Relaxed structures from a DFT study of the reaction O-Hf(C5H5)(NMe2)2* + O3 → O-Hf(NMe2)2(C5H5O3)* (oxidant's insertion; following O-H* + HfCp(NMe2)3 → O-Hf(C5H5)(NMe2)2* + HNMe2; the grafted Hf is bonded to two O of the surface) on hydroxylated monoclinic HfO2(-111), with 2.3 terminal OH and 2.3 bridging OH per nm²

They can include metastable forms and reference structures, such as a clean host or a free molecule. Learned potentials proposed many of the starting structures, and made any amorphous part.

A slab (C9H28Hf37N2O81), relaxed in r2SCAN+rVV10 with the first 45 atoms held:
157
Lattice="11.8704 0 0 -4.9449 11.0328 0 0 0 30" pbc="T T F"
H 5.751 0.775 6.004
H 0.148 4.439 6
H 6.411 8.122 6.001
O 6.536 0.742 6.556
O 0.933 4.409 6.553
O 7.196 8.091 6.554
H 7.313 2.317 6.789
H 1.708 5.995 6.787
H -3.897 9.674 6.787
O 7.827 3.063 7.194
O 2.221 6.74 7.193
O -3.384 10.418 7.194
O 10.59 0.437 7.717
O 4.985 4.115 7.717
O -0.62 7.793 7.717
O 4.18 0.523 7.891
O -1.425 4.201 7.891
O 4.84 7.878 7.891
O 1.743 1.992 8.309
Hf 9.5 2.307 8.263
O 8.008 5.67 8.308
Hf 3.895 5.984 8.263
O 2.403 9.348 8.307
Hf -1.71 9.662 8.263
Hf 6.26 0.164 8.485
O 8.253 0.694 8.528
Hf 3.756 2.563 8.468
Hf 0.655 3.841 8.484
O 2.648 4.372 8.528
Hf -1.849 6.241 8.467
Hf 6.92 7.519 8.484
O -2.957 8.05 8.527
Hf 4.416 9.918 8.467
Hf 0.508 0.409 8.787
Hf 6.774 4.087 8.787
Hf 1.168 7.764 8.787
O 5.817 2.116 9.188
O 0.213 5.793 9.187
O 6.478 9.47 9.187
O -0.556 2.245 9.378
O 5.71 5.923 9.378
O 0.104 9.6 9.378
O 8.502 3.201 9.728
O 2.897 6.879 9.728
O -2.708 10.556 9.728
O 3.691 2.768 10.437
O -1.903 6.447 10.443
O 4.359 10.121 10.43
O 6.601 0.15 10.787
O 1.016 3.825 10.806
O 7.288 7.503 10.796
O 0.206 0.292 10.94
O 6.48 3.99 10.945
O 0.867 7.651 10.943
Hf 5.465 1.996 11.326
Hf -0.118 5.658 11.323
Hf 6.155 9.326 11.292
Hf -0.262 2.282 11.532
Hf 6.005 5.967 11.539
Hf 0.39 9.632 11.54
O 4.219 0.405 11.637
O -1.382 4.086 11.607
O 4.877 7.778 11.6
O 9.624 1.683 11.659
Hf 8.513 3.494 11.747
O 4.025 5.371 11.688
Hf 2.903 7.175 11.744
O -1.588 9.024 11.661
Hf -2.7 10.832 11.746
Hf 8.356 0.128 11.963
Hf 2.79 3.787 12.019
Hf -2.807 7.451 12.027
O 2.414 9.168 12.344
O 1.767 1.776 12.36
O 8.051 5.48 12.38
O 7.232 1.949 12.5
O 1.641 5.626 12.53
O -3.983 9.285 12.525
O 5.205 10.374 12.838
O 4.534 2.989 12.872
O -1.049 6.641 12.895
O -0.294 2.536 13.567
O 6.021 6.286 13.557
O 0.322 9.826 13.591
O 8.804 3.488 13.894
O 3.184 7.255 13.901
O -2.415 10.811 13.902
O 2.405 3.647 14.122
O 3.076 11.025 14.07
O -3.086 7.388 14.178
Hf 1.462 1.675 14.479
Hf 7.715 5.349 14.495
Hf 2.116 9.047 14.484
O 6.234 8.781 14.709
O 5.596 1.409 14.753
Hf 7.569 1.942 14.779
O -0.017 5.062 14.828
Hf 1.998 5.617 14.783
Hf -3.679 9.31 14.779
Hf 5.123 10.582 14.796
O 0.223 0.11 15.031
Hf 4.464 3.243 14.972
Hf -1.279 3.431 15.034
O 6.513 3.792 14.969
Hf -1.095 6.809 14.977
Hf 4.986 7.173 15.008
O 0.902 7.458 15.01
Hf -0.596 10.88 15.016
O 4.067 5.319 15.283
O 9.654 1.567 15.431
O 3.218 1.585 15.515
O 9.476 5.248 15.544
O 3.912 9.041 15.576
O -1.586 9.109 15.765
O 0.43 2.697 16.1
O 6.662 6.407 16.087
O 1.106 10.116 16.072
H 1.641 10.874 16.444
H 0.966 3.455 16.453
H 7.164 7.159 16.476
O 7.326 1.321 16.725
O 1.818 4.995 16.709
O -3.905 8.717 16.731
O 4.467 3.167 17.095
H 8.159 1.262 17.201
H 2.64 4.887 17.211
N -1.01 6.971 17.362
H 0.353 8.619 17.363
H 1.104 7.055 17.563
H 1.439 0.61 17.717
H -0.287 5.012 17.653
Hf -2.281 8.723 17.746
H 2.769 1.802 17.834
O 5.208 4.226 17.762
C 0.222 7.641 17.836
H 5.018 1.058 17.942
H -2.053 5.2 17.854
C -1.084 5.662 18.03
N -1.599 10.85 18.146
C 2.358 0.873 18.241
O 4.437 5.125 18.225
C 4.638 0.261 18.605
H 0.409 10.477 18.641
H 0.23 7.741 18.931
H 6.723 7.825 18.958
H -0.926 5.759 19.11
H 2.127 1.051 19.3
C 7.662 8.101 19.41
H 8.708 6.153 19.536
H 4.547 0.734 19.591
H -4.388 10.296 19.619
C -3.143 7.22 19.682
C -3.796 9.401 19.734
C -2.07 7.975 20.216
C -2.471 9.325 20.252
H -1.13 7.585 20.573
H -1.897 10.143 20.659

A slab (C9H28Hf37N2O81), relaxed in r2SCAN+rVV10 with the first 45 atoms held:
157
Lattice="11.8704 0 0 -4.9449 11.0328 0 0 0 30" pbc="T T F"
H 5.751 0.775 6.004
H 0.148 4.439 6
H 6.411 8.122 6.001
O 6.536 0.742 6.556
O 0.933 4.409 6.553
O 7.196 8.091 6.554
H 7.313 2.317 6.789
H 1.708 5.995 6.787
H -3.897 9.674 6.787
O 7.827 3.063 7.194
O 2.221 6.74 7.193
O -3.384 10.418 7.194
O 10.59 0.437 7.717
O 4.985 4.115 7.717
O -0.62 7.793 7.717
O 4.18 0.523 7.891
O -1.425 4.201 7.891
O 4.84 7.878 7.891
O 1.743 1.992 8.309
Hf 9.5 2.307 8.263
O 8.008 5.67 8.308
Hf 3.895 5.984 8.263
O 2.403 9.348 8.307
Hf -1.71 9.662 8.263
Hf 6.26 0.164 8.485
O 8.253 0.694 8.528
Hf 3.756 2.563 8.468
Hf 0.655 3.841 8.484
O 2.648 4.372 8.528
Hf -1.849 6.241 8.467
Hf 6.92 7.519 8.484
O -2.957 8.05 8.527
Hf 4.416 9.918 8.467
Hf 0.508 0.409 8.787
Hf 6.774 4.087 8.787
Hf 1.168 7.764 8.787
O 5.817 2.116 9.188
O 0.213 5.793 9.187
O 6.478 9.47 9.187
O -0.556 2.245 9.378
O 5.71 5.923 9.378
O 0.104 9.6 9.378
O 8.502 3.201 9.728
O 2.897 6.879 9.728
O -2.708 10.556 9.728
O 3.696 2.753 10.43
O -1.908 6.452 10.44
O 4.36 10.117 10.432
O 6.606 0.144 10.79
O 1.007 3.822 10.79
O 7.285 7.505 10.802
O 0.207 0.293 10.938
O 6.475 3.982 10.937
O 0.866 7.663 10.949
Hf 5.495 1.971 11.286
Hf -0.13 5.669 11.32
Hf 6.158 9.328 11.292
Hf -0.269 2.275 11.531
Hf 6.001 5.963 11.536
O 4.225 0.412 11.633
O -1.385 4.084 11.601
O 4.883 7.773 11.608
Hf 0.384 9.638 11.609
O 9.623 1.679 11.664
Hf 8.512 3.49 11.747
O 4.018 5.366 11.664
Hf 2.9 7.182 11.743
O -1.583 9.03 11.691
Hf -2.686 10.839 11.752
Hf 8.359 0.121 11.972
Hf 2.758 3.805 11.96
Hf -2.813 7.45 12.023
O 1.777 1.775 12.351
O 8.041 5.469 12.364
O 2.42 9.164 12.359
O 7.225 1.945 12.501
O 1.631 5.636 12.501
O -3.965 9.306 12.518
O 4.566 3.015 12.824
O 5.208 10.365 12.834
O -1.059 6.64 12.888
O -0.274 2.548 13.559
O 5.988 6.221 13.564
O 0.333 9.874 13.655
O 8.801 3.486 13.895
O 3.206 7.206 13.898
O 2.422 3.68 14.037
O -2.38 10.859 13.986
O -3.148 7.346 14.142
O 3.093 11.029 14.074
Hf 1.47 1.686 14.474
Hf 7.731 5.347 14.486
Hf 2.099 9.044 14.489
O 6.244 8.753 14.698
O 5.599 1.415 14.82
Hf 7.595 1.926 14.8
Hf 4.508 3.251 14.77
O 0.003 5.051 14.82
Hf 1.992 5.603 14.768
Hf -3.657 9.297 14.759
Hf 5.136 10.567 14.793
O 0.226 0.104 14.978
Hf -1.265 3.441 15.03
O 6.519 3.782 14.999
Hf -1.105 6.835 14.975
Hf 4.991 7.16 15.01
O 0.923 7.435 14.989
Hf -0.627 10.907 15.237
O 9.676 1.563 15.414
O 4.074 5.262 15.381
O 3.261 1.758 15.492
O 9.485 5.25 15.534
O -1.542 8.912 15.594
O 3.926 9.017 15.564
O 0.433 2.683 16.087
O 6.674 6.403 16.098
O 1.187 10.097 16.085
H 0.971 3.429 16.463
H 7.186 7.151 16.473
H 1.714 10.833 16.49
O 1.812 4.937 16.705
O -3.839 8.791 16.706
O 7.378 1.369 16.753
H 8.207 1.33 17.239
H 2.657 4.866 17.156
N -0.954 6.929 17.333
H 0.422 8.562 17.336
H 1.645 0.534 17.391
H 1.162 6.995 17.541
N -1.308 10.798 17.578
H 2.878 1.753 17.693
H -0.295 4.951 17.652
Hf -2.174 8.739 17.679
C 0.282 7.584 17.809
C 2.574 0.733 17.933
H -2.051 5.201 17.851
C -1.069 5.634 18.018
H 5.273 1.054 18.055
C 4.799 0.133 18.415
H 0.614 10.388 18.414
H 0.285 7.695 18.902
H 6.778 7.95 18.923
H 2.359 0.694 19.005
H -0.909 5.74 19.097
H 4.489 0.311 19.45
C 7.734 8.188 19.361
H 8.714 6.207 19.494
C -3.093 7.275 19.612
H -4.241 10.396 19.552
C -3.671 9.488 19.663
C -2.009 7.999 20.155
C -2.362 9.369 20.172
H -1.086 7.582 20.527
H -1.754 10.169 20.562
O 6.859 7.844 21.761
O 7.541 8.638 22.48
O 7.179 9.86 22.485

A slab (C9H28Hf37N2O81), relaxed in r2SCAN+rVV10 with the first 45 atoms held:
157
Lattice="11.8704 0 0 -4.9449 11.0328 0 0 0 30" pbc="T T F"
H 5.751 0.775 6.004
H 0.148 4.439 6
H 6.411 8.122 6.001
O 6.536 0.742 6.556
O 0.933 4.409 6.553
O 7.196 8.091 6.554
H 7.313 2.317 6.789
H 1.708 5.995 6.787
H -3.897 9.674 6.787
O 7.827 3.063 7.194
O 2.221 6.74 7.193
O -3.384 10.418 7.194
O 10.59 0.437 7.717
O 4.985 4.115 7.717
O -0.62 7.793 7.717
O 4.18 0.523 7.891
O -1.425 4.201 7.891
O 4.84 7.878 7.891
O 1.743 1.992 8.309
Hf 9.5 2.307 8.263
O 8.008 5.67 8.308
Hf 3.895 5.984 8.263
O 2.403 9.348 8.307
Hf -1.71 9.662 8.263
Hf 6.26 0.164 8.485
O 8.253 0.694 8.528
Hf 3.756 2.563 8.468
Hf 0.655 3.841 8.484
O 2.648 4.372 8.528
Hf -1.849 6.241 8.467
Hf 6.92 7.519 8.484
O -2.957 8.05 8.527
Hf 4.416 9.918 8.467
Hf 0.508 0.409 8.787
Hf 6.774 4.087 8.787
Hf 1.168 7.764 8.787
O 5.817 2.116 9.188
O 0.213 5.793 9.187
O 6.478 9.47 9.187
O -0.556 2.245 9.378
O 5.71 5.923 9.378
O 0.104 9.6 9.378
O 8.502 3.201 9.728
O 2.897 6.879 9.728
O -2.708 10.556 9.728
O 3.696 2.756 10.43
O -1.909 6.451 10.439
O 4.361 10.117 10.433
O 6.606 0.144 10.789
O 1.007 3.822 10.789
O 7.286 7.508 10.804
O 0.208 0.291 10.94
O 6.474 3.981 10.936
O 0.865 7.664 10.948
Hf 5.494 1.973 11.287
Hf -0.129 5.668 11.319
Hf 6.157 9.329 11.293
Hf -0.268 2.275 11.533
Hf 6.001 5.963 11.536
O 4.223 0.413 11.629
O -1.384 4.082 11.603
O 4.883 7.773 11.607
Hf 0.385 9.638 11.604
O 9.624 1.676 11.663
Hf 8.512 3.488 11.746
O 4.019 5.366 11.664
Hf 2.9 7.18 11.743
O -1.585 9.032 11.695
Hf -2.686 10.842 11.753
Hf 8.359 0.119 11.973
Hf 2.756 3.807 11.962
Hf -2.812 7.449 12.025
O 1.777 1.779 12.351
O 8.039 5.468 12.363
O 2.423 9.162 12.357
O 7.226 1.943 12.499
O 1.632 5.637 12.5
O -3.967 9.307 12.531
O 4.564 3.018 12.825
O 5.209 10.36 12.839
O -1.061 6.64 12.881
O -0.278 2.536 13.561
O 5.984 6.223 13.565
O 0.346 9.89 13.645
O 8.8 3.481 13.892
O 3.206 7.204 13.9
O 2.422 3.682 14.041
O -2.387 10.868 13.983
O -3.156 7.34 14.144
O 3.094 11.028 14.075
Hf 1.47 1.689 14.477
Hf 7.731 5.344 14.482
Hf 2.101 9.043 14.489
O 6.246 8.752 14.722
O 5.6 1.42 14.803
Hf 7.597 1.927 14.799
Hf 4.506 3.255 14.772
O 0.003 5.044 14.801
Hf 1.989 5.604 14.779
Hf -3.66 9.297 14.753
Hf 5.134 10.568 14.798
O 0.228 0.1 14.988
Hf -1.266 3.437 15.032
O 6.518 3.782 14.998
Hf -1.102 6.823 14.97
Hf 4.988 7.154 15.015
O 0.924 7.437 14.994
Hf -0.615 10.92 15.218
O 9.672 1.561 15.418
O 4.069 5.263 15.391
O 3.263 1.759 15.495
O 9.486 5.241 15.524
O -1.526 8.918 15.523
O 3.924 9.017 15.564
O 0.432 2.686 16.089
O 6.678 6.396 16.096
O 1.182 10.096 16.083
H 0.96 3.436 16.471
H 7.19 7.146 16.464
H 1.706 10.835 16.491
O 7.358 1.363 16.747
O 1.782 4.952 16.714
O -3.821 8.779 16.736
H 2.613 4.885 17.193
H 8.17 1.335 17.26
N -0.98 6.926 17.292
H 0.471 8.489 17.323
H 1.689 0.567 17.399
Hf -2.118 8.792 17.592
N -1.271 10.815 17.599
H 2.925 1.773 17.75
H -0.54 4.897 17.695
H 1.095 6.915 17.761
H -2.255 5.346 17.893
C 0.221 7.565 17.858
C 2.61 0.749 17.96
C -1.23 5.682 18.033
H 5.259 1.056 18.251
H 0.655 10.368 18.4
C 4.816 0.082 18.49
H 6.203 8.547 18.481
H 7.678 6.562 18.618
H 0.087 7.777 18.934
H 2.373 0.679 19.025
H -1.053 5.82 19.103
C 6.798 8.481 19.392
H 4.486 0.119 19.536
C 7.786 7.258 19.453
C -2.704 7.876 19.649
C -4.212 9.666 19.703
H -4.61 10.667 19.787
C -2.962 9.257 20.033
H -2.011 7.295 20.249
O 5.854 8.199 20.438
H -2.2 9.915 20.445
O 7.295 6.503 20.574
O 6.669 7.508 21.399

A slab (C9H28Hf37N2O81), relaxed in r2SCAN+rVV10 with the first 45 atoms held:
157
Lattice="11.8704 0 0 -4.9449 11.0328 0 0 0 30" pbc="T T F"
H 5.751 0.775 6.004
H 0.148 4.439 6
H 6.411 8.122 6.001
O 6.536 0.742 6.556
O 0.933 4.409 6.553
O 7.196 8.091 6.554
H 7.313 2.317 6.789
H 1.708 5.995 6.787
H -3.897 9.674 6.787
O 7.827 3.063 7.194
O 2.221 6.74 7.193
O -3.384 10.418 7.194
O 10.59 0.437 7.717
O 4.985 4.115 7.717
O -0.62 7.793 7.717
O 4.18 0.523 7.891
O -1.425 4.201 7.891
O 4.84 7.878 7.891
O 1.743 1.992 8.309
Hf 9.5 2.307 8.263
O 8.008 5.67 8.308
Hf 3.895 5.984 8.263
O 2.403 9.348 8.307
Hf -1.71 9.662 8.263
Hf 6.26 0.164 8.485
O 8.253 0.694 8.528
Hf 3.756 2.563 8.468
Hf 0.655 3.841 8.484
O 2.648 4.372 8.528
Hf -1.849 6.241 8.467
Hf 6.92 7.519 8.484
O -2.957 8.05 8.527
Hf 4.416 9.918 8.467
Hf 0.508 0.409 8.787
Hf 6.774 4.087 8.787
Hf 1.168 7.764 8.787
O 5.817 2.116 9.188
O 0.213 5.793 9.187
O 6.478 9.47 9.187
O -0.556 2.245 9.378
O 5.71 5.923 9.378
O 0.104 9.6 9.378
O 8.502 3.201 9.728
O 2.897 6.879 9.728
O -2.708 10.556 9.728
O 3.696 2.756 10.43
O -1.909 6.451 10.439
O 4.361 10.117 10.433
O 6.606 0.144 10.789
O 1.007 3.822 10.789
O 7.286 7.508 10.804
O 0.208 0.292 10.94
O 6.474 3.981 10.937
O 0.865 7.664 10.948
Hf 5.494 1.973 11.287
Hf -0.128 5.667 11.318
Hf 6.157 9.328 11.293
Hf -0.269 2.274 11.533
Hf 6.001 5.963 11.536
O 4.223 0.413 11.629
O -1.384 4.082 11.603
O 4.883 7.773 11.606
Hf 0.385 9.638 11.604
O 9.624 1.676 11.664
Hf 8.512 3.488 11.746
O 4.019 5.366 11.664
Hf 2.9 7.18 11.744
O -1.585 9.032 11.695
Hf -2.686 10.842 11.752
Hf 8.359 0.119 11.974
Hf 2.757 3.807 11.962
Hf -2.812 7.449 12.025
O 1.778 1.779 12.351
O 8.039 5.468 12.362
O 2.422 9.161 12.358
O 7.226 1.944 12.499
O 1.632 5.637 12.5
O -3.967 9.307 12.53
O 4.564 3.018 12.826
O 5.208 10.359 12.84
O -1.061 6.639 12.88
O -0.277 2.537 13.561
O 5.985 6.224 13.566
O 0.347 9.892 13.644
O 8.801 3.481 13.892
O 3.207 7.204 13.9
O 2.422 3.681 14.041
O -2.386 10.869 13.984
O -3.157 7.34 14.143
O 3.094 11.029 14.075
Hf 1.47 1.69 14.478
Hf 7.732 5.344 14.482
Hf 2.102 9.043 14.489
O 6.247 8.753 14.725
O 5.6 1.419 14.801
Hf 7.597 1.927 14.799
Hf 4.506 3.256 14.773
O 0.004 5.042 14.799
Hf 1.991 5.603 14.779
Hf -3.661 9.297 14.752
Hf 5.134 10.568 14.799
O 0.227 0.102 14.983
Hf -1.266 3.437 15.033
O 6.518 3.782 14.997
Hf -1.099 6.82 14.966
Hf 4.988 7.155 15.018
O 0.925 7.436 14.993
Hf -0.614 10.921 15.215
O 9.672 1.561 15.418
O 4.069 5.263 15.39
O 3.264 1.76 15.498
O 9.488 5.241 15.525
O -1.522 8.913 15.515
O 3.923 9.017 15.563
O 0.432 2.686 16.089
O 6.678 6.393 16.094
O 1.178 10.096 16.085
H 0.96 3.437 16.471
H 7.188 7.136 16.478
H 1.703 10.836 16.491
O 7.355 1.36 16.746
O 1.781 4.952 16.714
O -3.815 8.8 16.739
H 2.61 4.886 17.196
H 8.165 1.333 17.262
N -0.972 6.927 17.293
H 0.48 8.49 17.327
H 1.662 0.528 17.38
Hf -2.107 8.789 17.578
N -1.286 10.811 17.599
H 2.873 1.755 17.747
H -0.541 4.899 17.706
H 1.104 6.915 17.762
H -2.255 5.355 17.898
C 0.23 7.565 17.86
C 2.573 0.725 17.952
C -1.229 5.687 18.039
H 5.223 1.079 18.248
H 6.228 8.505 18.444
H 0.644 10.396 18.405
C 4.794 0.1 18.491
H 7.662 6.555 18.628
H 0.098 7.775 18.937
H 2.324 0.648 19.013
H -1.054 5.829 19.108
C 6.746 8.432 19.405
H 4.461 0.136 19.536
C 7.779 7.256 19.461
C -2.732 7.909 19.635
C 7.546 9.632 19.806
H -4.756 10.613 19.942
C -3.046 9.271 20.066
H -2.011 7.348 20.225
O 5.797 8.119 20.445
H -2.306 9.944 20.493
O 5.971 6.691 20.621
O 7.406 6.586 20.673

A slab (C9H28Hf37N2O81), relaxed in r2SCAN+rVV10 with the first 45 atoms held:
157
Lattice="11.8704 0 0 -4.9449 11.0328 0 0 0 30" pbc="T T F"
H 5.751 0.775 6.004
H 0.148 4.439 6
H 6.411 8.122 6.001
O 6.536 0.742 6.556
O 0.933 4.409 6.553
O 7.196 8.091 6.554
H 7.313 2.317 6.789
H 1.708 5.995 6.787
H -3.897 9.674 6.787
O 7.827 3.063 7.194
O 2.221 6.74 7.193
O -3.384 10.418 7.194
O 10.59 0.437 7.717
O 4.985 4.115 7.717
O -0.62 7.793 7.717
O 4.18 0.523 7.891
O -1.425 4.201 7.891
O 4.84 7.878 7.891
O 1.743 1.992 8.309
Hf 9.5 2.307 8.263
O 8.008 5.67 8.308
Hf 3.895 5.984 8.263
O 2.403 9.348 8.307
Hf -1.71 9.662 8.263
Hf 6.26 0.164 8.485
O 8.253 0.694 8.528
Hf 3.756 2.563 8.468
Hf 0.655 3.841 8.484
O 2.648 4.372 8.528
Hf -1.849 6.241 8.467
Hf 6.92 7.519 8.484
O -2.957 8.05 8.527
Hf 4.416 9.918 8.467
Hf 0.508 0.409 8.787
Hf 6.774 4.087 8.787
Hf 1.168 7.764 8.787
O 5.817 2.116 9.188
O 0.213 5.793 9.187
O 6.478 9.47 9.187
O -0.556 2.245 9.378
O 5.71 5.923 9.378
O 0.104 9.6 9.378
O 8.502 3.201 9.728
O 2.897 6.879 9.728
O -2.708 10.556 9.728
O 3.696 2.754 10.43
O -1.908 6.454 10.44
O 4.361 10.117 10.432
O 6.605 0.143 10.79
O 1.007 3.823 10.788
O 7.286 7.507 10.804
O 0.208 0.292 10.939
O 6.475 3.982 10.936
O 0.865 7.663 10.948
Hf 5.494 1.971 11.287
Hf -0.129 5.668 11.318
Hf 6.158 9.329 11.293
Hf -0.268 2.275 11.531
Hf 6.001 5.963 11.536
O 4.224 0.412 11.633
O -1.385 4.083 11.599
O 4.884 7.772 11.607
Hf 0.384 9.637 11.609
O 9.625 1.676 11.665
Hf 8.512 3.488 11.746
O 4.019 5.366 11.664
Hf 2.9 7.181 11.743
O -1.586 9.03 11.695
Hf -2.685 10.84 11.752
Hf 8.358 0.119 11.973
Hf 2.758 3.807 11.96
Hf -2.814 7.45 12.027
O 1.778 1.778 12.349
O 8.041 5.468 12.363
O 2.423 9.162 12.357
O 7.226 1.943 12.499
O 1.631 5.638 12.5
O -3.966 9.308 12.527
O 4.566 3.018 12.824
O 5.205 10.356 12.837
O -1.062 6.638 12.885
O -0.274 2.548 13.557
O 5.988 6.223 13.566
O 0.341 9.875 13.651
O 8.801 3.482 13.893
O 3.208 7.204 13.899
O 2.424 3.684 14.036
O -2.383 10.867 13.987
O -3.158 7.343 14.148
O 3.093 11.028 14.075
Hf 1.472 1.692 14.473
Hf 7.734 5.343 14.481
Hf 2.099 9.043 14.489
O 6.25 8.752 14.722
O 5.599 1.416 14.809
Hf 7.595 1.925 14.801
Hf 4.508 3.254 14.77
O 0.007 5.043 14.808
Hf 1.994 5.603 14.776
Hf -3.657 9.306 14.757
Hf 5.134 10.567 14.795
O 0.222 0.109 14.96
Hf -1.265 3.435 15.031
O 6.521 3.781 14.997
Hf -1.096 6.821 14.965
Hf 4.99 7.158 15.013
O 0.927 7.433 14.999
Hf -0.623 10.918 15.235
O 9.674 1.561 15.416
O 4.074 5.264 15.388
O 3.263 1.766 15.491
O 9.488 5.243 15.528
O -1.541 8.902 15.542
O 3.925 9.015 15.563
O 0.432 2.683 16.087
O 6.676 6.389 16.102
O 1.186 10.092 16.083
H 0.966 3.429 16.468
H 7.195 7.108 16.507
H 1.708 10.83 16.494
O 1.799 4.946 16.712
O 7.365 1.364 16.75
O -3.836 8.907 16.753
H 2.638 4.873 17.177
H 1.666 0.521 17.318
H 8.181 1.329 17.256
N -0.953 6.902 17.318
H 0.441 8.521 17.344
N -1.285 10.795 17.536
Hf -2.146 8.728 17.606
H 2.871 1.733 17.742
H -0.324 4.933 17.743
H 1.139 6.959 17.698
H -2.089 5.195 17.815
C 2.57 0.696 17.907
C 0.248 7.572 17.856
C -1.119 5.629 18.034
H 5.201 1.069 18.219
C 4.775 0.085 18.45
H 6.445 8.093 18.437
H 0.634 10.39 18.376
H 0.165 7.744 18.944
H 2.314 0.583 18.964
H -1.036 5.767 19.119
H -4.577 10.332 19.085
H 8.253 6.164 19.172
C 8.317 7.236 19.29
C 7.084 8.1 19.316
H 4.423 0.109 19.487
C -4.246 9.518 19.73
C -2.747 9.318 19.887
C -2.552 7.916 19.959
H -1.639 7.454 20.324
O 6.208 7.752 20.407
H -2.193 10.009 20.51
O 6.956 9.767 20.98
O 6.79 8.447 21.518
